Relaxed structures from a DFT study of the bcc Mo(110) / 1 atomic plane of hcp Ru(0001) / bcc Mo(110) junction

They can include metastable forms and reference structures, such as a clean host or a free molecule. Learned potentials proposed many of the starting structures, and made any amorphous part.

The stack (Mo140Ru15), relaxed in r2SCAN under constraints:
155
Lattice="8.1615 0 0 1.4613 11.9069 0 0 0 36" pbc="T T F"
Mo 1.51 0.425 6.5
Mo 4.529 1.276 6.5
Mo 7.548 2.126 6.5
Mo 2.406 2.977 6.5
Mo 5.425 3.827 6.5
Mo 8.444 4.678 6.5
Mo 3.302 5.528 6.5
Mo 6.321 6.379 6.5
Mo 1.179 7.229 6.5
Mo 4.198 8.08 6.5
Mo 7.217 8.93 6.5
Mo 2.075 9.781 6.5
Mo 5.094 10.631 6.5
Mo 8.113 11.482 6.5
Mo 0 0 8.739
Mo 3.019 0.85 8.739
Mo 6.038 1.701 8.739
Mo 0.896 2.551 8.739
Mo 3.915 3.402 8.739
Mo 6.935 4.252 8.739
Mo 1.792 5.103 8.739
Mo 4.811 5.953 8.739
Mo 7.831 6.804 8.739
Mo 2.688 7.654 8.739
Mo 5.708 8.505 8.739
Mo 8.727 9.355 8.739
Mo 3.584 10.206 8.739
Mo 6.604 11.056 8.739
Mo 1.509 0.425 10.977
Mo 4.528 1.278 10.98
Mo 7.548 2.123 10.974
Mo 2.406 2.98 10.979
Mo 5.43 3.831 10.971
Mo 8.451 4.681 10.988
Mo 3.301 5.53 10.988
Mo 6.323 6.38 10.978
Mo 1.18 7.231 10.983
Mo 4.196 8.079 10.985
Mo 7.218 8.927 10.981
Mo 2.075 9.778 10.982
Mo 5.093 10.628 10.977
Mo 8.115 11.476 10.974
Mo 3.014 0.833 13.208
Mo 6.039 1.681 13.192
Mo 0.908 2.541 13.206
Mo 3.927 3.403 13.214
Mo 6.957 4.24 13.204
Mo 1.8 5.111 13.236
Mo 4.811 5.937 13.225
Mo 7.827 6.807 13.222
Mo 2.69 7.664 13.227
Mo 5.707 8.5 13.213
Mo 8.72 9.363 13.225
Mo 3.572 10.215 13.226
Mo 6.596 11.044 13.207
Mo 1.46 11.894 13.218
Mo 7.534 2.074 15.411
Mo 2.465 2.954 15.391
Mo 5.483 3.789 15.416
Mo 6.337 6.335 15.415
Mo 1.181 7.316 15.432
Mo 4.197 8.062 15.435
Mo 5.058 10.633 15.444
Mo 8.084 11.445 15.45
Mo 1.517 0.478 15.52
Mo 4.551 1.249 15.459
Mo 8.468 4.643 15.471
Mo 7.14 8.961 15.492
Mo 2.085 9.86 15.53
Mo 3.31 5.549 15.556
Ru 3.128 1.449 17.646
Ru 5.992 1.935 17.647
Ru 0.509 2.336 17.645
Ru 4.37 3.839 17.647
Ru 2.038 4.097 17.646
Ru 6.992 4.632 17.646
Ru 1.273 6.225 17.645
Ru 4.766 6.406 17.645
Ru 2.825 8.308 17.648
Ru 5.317 8.98 17.643
Ru 8.657 9.303 17.644
Ru 3.655 10.925 17.647
Ru 6.488 11.342 17.647
Ru 9.347 11.819 17.645
Ru 7.199 7.271 17.65
Mo 3.31 5.553 19.735
Mo 1.516 0.481 19.772
Mo 4.55 1.252 19.834
Mo 8.468 4.647 19.821
Mo 7.14 8.966 19.799
Mo 2.084 9.863 19.761
Mo 5.058 10.636 19.848
Mo 8.084 11.45 19.842
Mo 7.534 2.079 19.882
Mo 2.464 2.958 19.901
Mo 5.482 3.792 19.877
Mo 6.335 6.338 19.88
Mo 1.18 7.319 19.859
Mo 4.197 8.065 19.857
Mo 3.014 0.836 22.084
Mo 6.038 1.685 22.101
Mo 0.908 2.545 22.086
Mo 3.927 3.407 22.078
Mo 6.957 4.244 22.088
Mo 1.8 5.115 22.057
Mo 4.81 5.941 22.068
Mo 7.827 6.811 22.07
Mo 2.689 7.668 22.065
Mo 5.707 8.504 22.079
Mo 8.719 9.366 22.067
Mo 3.572 10.218 22.066
Mo 6.596 11.047 22.086
Mo 1.46 11.897 22.074
Mo 1.509 0.428 24.315
Mo 4.528 1.281 24.312
Mo 7.548 2.126 24.319
Mo 2.405 2.983 24.314
Mo 5.43 3.834 24.321
Mo 8.45 4.685 24.305
Mo 3.301 5.534 24.304
Mo 6.323 6.384 24.314
Mo 1.18 7.234 24.31
Mo 4.196 8.082 24.307
Mo 7.217 8.931 24.311
Mo 2.074 9.782 24.31
Mo 5.093 10.632 24.316
Mo 8.114 11.479 24.318
Mo 0 0.004 26.553
Mo 3.019 0.854 26.553
Mo 6.038 1.705 26.553
Mo 0.896 2.555 26.553
Mo 3.915 3.406 26.553
Mo 6.934 4.256 26.553
Mo 1.792 5.107 26.553
Mo 4.811 5.957 26.553
Mo 7.83 6.808 26.553
Mo 2.688 7.658 26.553
Mo 5.707 8.509 26.553
Mo 8.726 9.359 26.553
Mo 3.584 10.21 26.553
Mo 6.603 11.06 26.553
Mo 1.509 0.429 28.793
Mo 4.529 1.28 28.793
Mo 7.548 2.13 28.793
Mo 2.405 2.981 28.793
Mo 5.425 3.831 28.793
Mo 8.444 4.681 28.793
Mo 3.301 5.532 28.793
Mo 6.321 6.382 28.793
Mo 1.178 7.233 28.793
Mo 4.198 8.083 28.793
Mo 7.217 8.934 28.793
Mo 2.075 9.784 28.793
Mo 5.094 10.635 28.793
Mo 8.113 11.485 28.793

The stack (Mo140Ru15), relaxed in r2SCAN under constraints:
155
Lattice="8.1615 0 0 1.4613 11.9069 0 0 0 36" pbc="T T F"
Mo 1.51 0.425 6.5
Mo 4.529 1.276 6.5
Mo 7.548 2.126 6.5
Mo 2.406 2.977 6.5
Mo 5.425 3.827 6.5
Mo 8.444 4.678 6.5
Mo 3.302 5.528 6.5
Mo 6.321 6.379 6.5
Mo 1.179 7.229 6.5
Mo 4.198 8.08 6.5
Mo 7.217 8.93 6.5
Mo 2.075 9.781 6.5
Mo 5.094 10.631 6.5
Mo 8.113 11.482 6.5
Mo 0 0 8.739
Mo 3.019 0.85 8.739
Mo 6.038 1.701 8.739
Mo 0.896 2.551 8.739
Mo 3.915 3.402 8.739
Mo 6.935 4.252 8.739
Mo 1.792 5.103 8.739
Mo 4.811 5.953 8.739
Mo 7.831 6.804 8.739
Mo 2.688 7.654 8.739
Mo 5.708 8.505 8.739
Mo 8.727 9.355 8.739
Mo 3.584 10.206 8.739
Mo 6.604 11.056 8.739
Mo 1.508 0.424 10.985
Mo 4.529 1.273 10.981
Mo 7.548 2.124 10.982
Mo 2.405 2.974 10.977
Mo 5.426 3.821 10.974
Mo 8.444 4.677 10.977
Mo 3.301 5.53 10.98
Mo 6.321 6.375 10.974
Mo 1.179 7.232 10.979
Mo 4.203 8.083 10.971
Mo 7.224 8.933 10.988
Mo 2.074 9.782 10.988
Mo 5.096 10.632 10.978
Mo 8.114 11.483 10.983
Mo 0.001 0.01 13.227
Mo 3.019 0.846 13.213
Mo 6.031 1.708 13.225
Mo 0.884 2.56 13.226
Mo 3.908 3.389 13.207
Mo 6.933 4.239 13.218
Mo 1.787 5.085 13.209
Mo 4.811 5.933 13.192
Mo 7.843 6.793 13.206
Mo 2.7 7.656 13.214
Mo 5.73 8.492 13.204
Mo 8.735 9.364 13.236
Mo 3.584 10.189 13.225
Mo 6.6 11.059 13.222
Mo 1.509 0.407 15.435
Mo 2.37 2.979 15.444
Mo 6.307 6.327 15.411
Mo 1.238 7.207 15.391
Mo 4.256 8.041 15.416
Mo 5.11 10.587 15.415
Mo 8.116 11.568 15.432
Mo 4.451 1.306 15.492
Mo 7.558 2.206 15.531
Mo 5.396 3.791 15.45
Mo 8.451 4.73 15.521
Mo 3.324 5.501 15.459
Mo 7.241 8.895 15.471
Mo 2.083 9.802 15.557
Ru 0.137 0.652 17.647
Ru 2.629 1.324 17.644
Ru 5.969 1.648 17.645
Ru 0.967 3.269 17.647
Ru 3.8 3.687 17.647
Ru 6.658 4.163 17.646
Ru 1.901 5.7 17.647
Ru 4.765 6.187 17.647
Ru 7.443 6.587 17.646
Ru 3.143 8.091 17.646
Ru 8.972 8.348 17.646
Ru 5.765 8.883 17.646
Ru 8.207 10.476 17.645
Ru 3.54 10.657 17.646
Ru 5.972 11.522 17.65
Mo 2.083 9.804 19.735
Mo 4.451 1.309 19.8
Mo 7.557 2.207 19.761
Mo 2.37 2.98 19.848
Mo 5.396 3.793 19.842
Mo 8.451 4.732 19.772
Mo 3.323 5.503 19.834
Mo 7.24 8.897 19.821
Mo 1.509 0.409 19.857
Mo 6.307 6.329 19.882
Mo 1.237 7.208 19.901
Mo 4.255 8.043 19.876
Mo 5.109 10.588 19.879
Mo 8.115 11.569 19.859
Mo 0.001 0.011 22.065
Mo 3.019 0.848 22.079
Mo 6.031 1.71 22.067
Mo 0.884 2.562 22.066
Mo 3.907 3.391 22.086
Mo 6.933 4.241 22.074
Mo 1.787 5.087 22.084
Mo 4.811 5.935 22.101
Mo 7.842 6.795 22.086
Mo 2.7 7.657 22.078
Mo 5.729 8.494 22.088
Mo 8.734 9.366 22.057
Mo 3.583 10.191 22.068
Mo 6.6 11.061 22.07
Mo 1.507 0.426 24.307
Mo 4.529 1.274 24.311
Mo 7.547 2.125 24.311
Mo 2.404 2.975 24.316
Mo 5.426 3.823 24.319
Mo 8.443 4.679 24.315
Mo 3.301 5.532 24.313
Mo 6.321 6.377 24.319
Mo 1.178 7.234 24.314
Mo 4.202 8.085 24.322
Mo 7.223 8.935 24.305
Mo 2.074 9.784 24.304
Mo 5.095 10.634 24.314
Mo 8.114 11.485 24.31
Mo -0.001 0.002 26.553
Mo 3.019 0.852 26.553
Mo 6.038 1.703 26.553
Mo 0.896 2.553 26.553
Mo 3.915 3.404 26.553
Mo 6.934 4.254 26.553
Mo 1.792 5.105 26.553
Mo 4.811 5.955 26.553
Mo 7.83 6.806 26.553
Mo 2.688 7.656 26.553
Mo 5.707 8.507 26.553
Mo 8.726 9.357 26.553
Mo 3.584 10.208 26.553
Mo 6.603 11.058 26.553
Mo 1.509 0.427 28.793
Mo 4.528 1.278 28.793
Mo 7.548 2.128 28.793
Mo 2.405 2.979 28.793
Mo 5.424 3.829 28.793
Mo 8.444 4.68 28.793
Mo 3.301 5.53 28.793
Mo 6.321 6.381 28.793
Mo 1.178 7.231 28.793
Mo 4.197 8.082 28.793
Mo 7.217 8.932 28.793
Mo 2.074 9.782 28.793
Mo 5.094 10.633 28.793
Mo 8.113 11.483 28.793

The stack (Mo140Ru15), relaxed in r2SCAN under constraints:
155
Lattice="8.1615 0 0 1.4613 11.9069 0 0 0 36" pbc="T T F"
Mo 1.51 0.425 6.5
Mo 4.529 1.276 6.5
Mo 7.548 2.126 6.5
Mo 2.406 2.977 6.5
Mo 5.425 3.827 6.5
Mo 8.444 4.678 6.5
Mo 3.302 5.528 6.5
Mo 6.321 6.379 6.5
Mo 1.179 7.229 6.5
Mo 4.198 8.08 6.5
Mo 7.217 8.93 6.5
Mo 2.075 9.781 6.5
Mo 5.094 10.631 6.5
Mo 8.113 11.482 6.5
Mo 0 0 8.739
Mo 3.019 0.85 8.739
Mo 6.038 1.701 8.739
Mo 0.896 2.551 8.739
Mo 3.915 3.402 8.739
Mo 6.935 4.252 8.739
Mo 1.792 5.103 8.739
Mo 4.811 5.953 8.739
Mo 7.831 6.804 8.739
Mo 2.688 7.654 8.739
Mo 5.708 8.505 8.739
Mo 8.727 9.355 8.739
Mo 3.584 10.206 8.739
Mo 6.604 11.056 8.739
Mo 1.504 0.426 10.977
Mo 4.53 1.275 10.984
Mo 7.544 2.123 10.983
Mo 2.402 2.976 10.976
Mo 5.425 3.829 10.978
Mo 8.444 4.678 10.986
Mo 3.306 5.528 10.974
Mo 6.325 6.376 10.982
Mo 1.179 7.228 10.979
Mo 4.206 8.081 10.976
Mo 7.22 8.932 10.989
Mo 2.069 9.781 10.982
Mo 5.095 10.633 10.978
Mo 8.112 11.483 10.981
Mo 8.14 0.001 13.234
Mo 3.005 0.858 13.206
Mo 6.034 1.708 13.22
Mo 0.882 2.553 13.23
Mo 3.905 3.404 13.212
Mo 6.936 4.241 13.226
Mo 1.8 5.098 13.209
Mo 4.827 5.957 13.216
Mo 7.846 6.818 13.23
Mo 2.708 7.651 13.205
Mo 5.733 8.505 13.218
Mo 8.715 9.354 13.225
Mo 3.573 10.206 13.199
Mo 6.6 11.053 13.233
Mo 1.474 0.416 15.406
Mo 4.515 1.292 15.429
Mo 8.452 4.701 15.449
Mo 3.342 5.535 15.416
Mo 1.233 7.217 15.437
Mo 4.283 8.122 15.408
Mo 2.022 9.728 15.422
Mo 5.061 10.637 15.399
Mo 2.379 2.975 15.452
Mo 5.407 3.814 15.456
Mo 6.374 6.341 15.483
Mo 8.08 11.52 15.514
Mo 7.506 2.145 15.568
Mo 7.241 8.932 15.624
Ru 3.026 0.549 17.51
Ru 0.859 3.136 17.614
Ru 4.745 5.426 17.588
Ru 1.97 5.489 17.618
Ru 3.176 7.747 17.584
Ru 3.222 10.278 17.571
Ru 0.334 0.621 17.702
Ru 3.689 2.998 17.706
Ru 5.89 7.75 17.682
Ru 5.965 10.312 17.739
Ru 8.669 10.298 17.724
Ru 5.69 0.738 17.763
Ru 6.324 3.22 17.803
Ru 7.47 5.455 17.793
Ru 8.622 7.743 17.786
Mo 1.973 1.715 19.781
Mo 2.875 4.266 19.834
Mo 4.644 9.323 19.794
Mo 4.056 0.011 19.909
Mo 7.107 0.872 19.931
Mo 7.99 3.419 19.94
Mo 3.809 6.771 19.854
Mo 6.871 7.651 19.95
Mo 1.71 8.563 19.865
Mo 7.616 10.208 19.946
Mo 2.528 11.084 19.898
Mo 4.977 2.538 19.951
Mo 5.91 5.108 19.955
Mo 0.802 5.974 19.953
Mo 5.603 0.433 22.148
Mo 0.462 1.292 22.136
Mo 3.468 2.133 22.136
Mo 1.373 3.832 22.127
Mo 4.386 4.675 22.143
Mo 2.286 6.402 22.136
Mo 5.292 7.244 22.131
Mo 3.17 8.937 22.13
Mo 6.169 9.786 22.142
Mo 9.191 10.644 22.134
Mo 4.041 11.485 22.12
Mo 6.504 2.985 22.165
Mo 7.418 5.537 22.161
Mo 8.318 8.097 22.155
Mo 4.099 0.009 24.378
Mo 7.123 0.858 24.38
Mo 1.979 1.711 24.371
Mo 4.995 2.559 24.382
Mo 8.02 3.413 24.383
Mo 2.875 4.265 24.378
Mo 5.894 5.116 24.381
Mo 0.759 5.963 24.379
Mo 3.776 6.812 24.378
Mo 6.795 7.665 24.382
Mo 1.656 8.521 24.374
Mo 4.666 9.364 24.368
Mo 7.683 10.218 24.382
Mo 2.545 11.068 24.373
Mo 5.613 0.436 26.618
Mo 0.47 1.287 26.618
Mo 3.49 2.137 26.618
Mo 6.509 2.988 26.618
Mo 1.367 3.838 26.618
Mo 4.386 4.689 26.618
Mo 7.405 5.539 26.618
Mo 2.263 6.39 26.618
Mo 5.282 7.24 26.618
Mo 8.301 8.091 26.618
Mo 3.159 8.941 26.618
Mo 6.178 9.792 26.618
Mo 9.197 10.642 26.618
Mo 4.055 11.493 26.618
Mo 4.103 0.011 28.857
Mo 7.122 0.862 28.857
Mo 1.98 1.712 28.857
Mo 4.999 2.563 28.857
Mo 8.018 3.413 28.857
Mo 2.876 4.263 28.857
Mo 5.895 5.114 28.857
Mo 0.753 5.964 28.857
Mo 3.772 6.815 28.857
Mo 6.791 7.665 28.857
Mo 1.649 8.516 28.857
Mo 4.668 9.366 28.857
Mo 7.688 10.217 28.857
Mo 2.545 11.067 28.857

One of the parted halves (Mo70Ru15), relaxed in r2SCAN with the first 28 atoms held:
85
Lattice="8.1615 0 0 1.4613 11.9069 0 0 0 36" pbc="T T F"
Mo 1.51 0.425 6.5
Mo 4.529 1.276 6.5
Mo 7.548 2.126 6.5
Mo 2.406 2.977 6.5
Mo 5.425 3.827 6.5
Mo 8.444 4.678 6.5
Mo 3.302 5.528 6.5
Mo 6.321 6.379 6.5
Mo 1.179 7.229 6.5
Mo 4.198 8.08 6.5
Mo 7.217 8.93 6.5
Mo 2.075 9.781 6.5
Mo 5.094 10.631 6.5
Mo 8.113 11.482 6.5
Mo 0 0 8.739
Mo 3.019 0.85 8.739
Mo 6.038 1.701 8.739
Mo 0.896 2.551 8.739
Mo 3.915 3.402 8.739
Mo 6.935 4.252 8.739
Mo 1.792 5.103 8.739
Mo 4.811 5.953 8.739
Mo 7.831 6.804 8.739
Mo 2.688 7.654 8.739
Mo 5.708 8.505 8.739
Mo 8.727 9.355 8.739
Mo 3.584 10.206 8.739
Mo 6.604 11.056 8.739
Mo 1.509 0.43 10.972
Mo 4.524 1.285 10.976
Mo 7.545 2.132 10.972
Mo 2.4 2.99 10.986
Mo 5.42 3.834 10.981
Mo 8.445 4.681 10.989
Mo 3.298 5.533 10.995
Mo 6.324 6.37 10.99
Mo 1.181 7.226 10.989
Mo 4.196 8.073 10.985
Mo 7.215 8.92 10.969
Mo 2.078 9.775 10.978
Mo 5.092 10.63 10.972
Mo 8.114 11.476 10.963
Mo 3.019 0.846 13.193
Mo 6.045 1.689 13.18
Mo 0.918 2.554 13.214
Mo 3.927 3.417 13.233
Mo 6.955 4.242 13.238
Mo 4.8 5.94 13.241
Mo 7.828 6.793 13.228
Mo 2.676 7.642 13.247
Mo 5.694 8.489 13.199
Mo 8.727 9.348 13.209
Mo 3.572 10.208 13.211
Mo 6.598 11.04 13.18
Mo 1.473 11.904 13.197
Mo 1.8 5.108 13.266
Mo 4.562 1.286 15.424
Mo 7.544 2.057 15.413
Mo 7.149 8.884 15.442
Mo 8.091 11.418 15.419
Mo 1.517 0.4 15.507
Mo 2.413 2.921 15.469
Mo 5.459 3.781 15.506
Mo 8.494 4.637 15.531
Mo 6.304 6.317 15.473
Mo 1.117 7.236 15.532
Mo 4.203 8.116 15.464
Mo 2.078 9.78 15.493
Mo 5.095 10.673 15.457
Mo 3.333 5.51 15.639
Ru 8.495 9.477 17.447
Ru 7.963 0.074 17.465
Ru 6.078 2.104 17.472
Ru 0.619 2.583 17.477
Ru 5.599 9.141 17.509
Ru 6.584 11.608 17.45
Ru 3.385 1.85 17.598
Ru 7.022 4.685 17.554
Ru 4.613 6.687 17.556
Ru 7.252 7.208 17.591
Ru 3.035 8.878 17.645
Ru 3.89 11.353 17.63
Ru 2.214 4.453 17.662
Ru 1.67 6.826 17.807
Ru 4.602 4.122 17.943

One of the parted halves (Mo70), relaxed in r2SCAN with the first 28 atoms held:
70
Lattice="8.1615 0 0 1.4613 11.9069 0 0 0 36" pbc="T T F"
Mo 0 0.004 26.553
Mo 3.019 0.854 26.553
Mo 6.038 1.705 26.553
Mo 0.896 2.555 26.553
Mo 3.915 3.406 26.553
Mo 6.934 4.256 26.553
Mo 1.792 5.107 26.553
Mo 4.811 5.957 26.553
Mo 7.83 6.808 26.553
Mo 2.688 7.658 26.553
Mo 5.707 8.509 26.553
Mo 8.726 9.359 26.553
Mo 3.584 10.21 26.553
Mo 6.603 11.06 26.553
Mo 1.509 0.429 28.793
Mo 4.529 1.28 28.793
Mo 7.548 2.13 28.793
Mo 2.405 2.981 28.793
Mo 5.425 3.831 28.793
Mo 8.444 4.681 28.793
Mo 3.301 5.532 28.793
Mo 6.321 6.382 28.793
Mo 1.178 7.233 28.793
Mo 4.198 8.083 28.793
Mo 7.217 8.934 28.793
Mo 2.075 9.784 28.793
Mo 5.094 10.635 28.793
Mo 8.113 11.485 28.793
Mo 1.509 0.429 19.93
Mo 4.529 1.279 19.93
Mo 7.547 2.13 19.929
Mo 2.406 2.98 19.929
Mo 5.424 3.831 19.93
Mo 8.444 4.681 19.93
Mo 3.301 5.532 19.93
Mo 6.321 6.382 19.93
Mo 1.177 7.233 19.93
Mo 4.197 8.083 19.93
Mo 7.216 8.934 19.93
Mo 2.074 9.784 19.93
Mo 5.093 10.635 19.929
Mo 8.113 11.484 19.93
Mo 8.161 0.004 22.062
Mo 3.019 0.854 22.062
Mo 6.038 1.705 22.062
Mo 0.896 2.555 22.062
Mo 3.915 3.406 22.062
Mo 6.934 4.256 22.062
Mo 1.792 5.106 22.062
Mo 4.811 5.957 22.062
Mo 7.83 6.808 22.062
Mo 2.688 7.658 22.062
Mo 5.707 8.509 22.062
Mo 8.726 9.359 22.062
Mo 3.584 10.21 22.062
Mo 6.603 11.06 22.062
Mo 1.509 0.429 24.313
Mo 4.528 1.28 24.313
Mo 7.547 2.13 24.313
Mo 2.405 2.981 24.313
Mo 5.424 3.831 24.313
Mo 8.443 4.682 24.313
Mo 3.301 5.532 24.313
Mo 6.32 6.383 24.313
Mo 1.178 7.233 24.313
Mo 4.197 8.084 24.313
Mo 7.217 8.934 24.313
Mo 2.074 9.784 24.313
Mo 5.093 10.635 24.313
Mo 8.113 11.486 24.313
